Relaxed crystal structures

ZnGeN2 (I-42d), relaxed in r2SCAN:
{"group": "I-42d", "cell": {"a": 4.552, "c": 8.742}, "sites": [["Zn", "4a", 0, 0, 0], ["Ge", "4b", 0, 0, 0.5], ["N", "8d", 0.2823, 0.25, 0.125]]}

ZnSi2CN2 (I-4m2), relaxed in r2SCAN:
{"group": "I-4m2", "cell": {"a": 3.022, "c": 13.461}, "sites": [["Zn", "2a", 0, 0, 0], ["Si", "4e", 0, 0, 0.331], ["C", "2d", 0, 0.5, 0.75], ["N", "4f", 0, 0.5, 0.0988]]}

ZnGa2ON2 (P3m1), relaxed in r2SCAN:
{"group": "P3m1", "cell": {"a": 3.186, "c": 7.853}, "sites": [["Zn", "1a", 0, 0, 0], ["N", "1a", 0, 0, 0.2494], ["Ga", "1b", "1/3", "2/3", 0.3254], ["N", "1b", "1/3", "2/3", 0.579], ["Ga", "1c", "2/3", "1/3", 0.6541], ["O", "1c", "2/3", "1/3", 0.8959]]}

ZnAlON (R3m), relaxed in r2SCAN:
{"group": "R3m", "cell": {"a": 3.128, "c": 15.5}, "sites": [["Zn", "3a", 0, 0, 0], ["N", "3a", 0, 0, 0.1266], ["Al", "3a", 0, 0, 0.4943], ["O", "3a", 0, 0, 0.6111]]}

ZnAlSiN3 (Cm), relaxed in r2SCAN:
{"group": "Im", "cell": {"a": 9.258, "b": 3.031, "c": 4.414, "beta": 90.13}, "sites": [["Al", "2a", 0, 0, 0], ["Zn", "2a", 0.3337, 0, 0.0006], ["Si", "2a", 0.6667, 0, 0.0119], ["N", "2a", 0.1548, 0, 0.2887], ["N", "2a", 0.5191, 0, 0.2551], ["N", "2a", 0.8266, 0, 0.205]]}

ZnAlON (Pna21), relaxed in r2SCAN:
{"group": "Pna2_1", "cell": {"a": 5.529, "b": 6.328, "c": 5.063}, "sites": [["Zn", "4a", 0.0735, 0.1115, 0], ["Al", "4a", 0.0771, 0.6298, -0.0138], ["O", "4a", 0.0623, 0.6056, 0.3456], ["N", "4a", 0.1053, 0.1413, 0.3849]]}
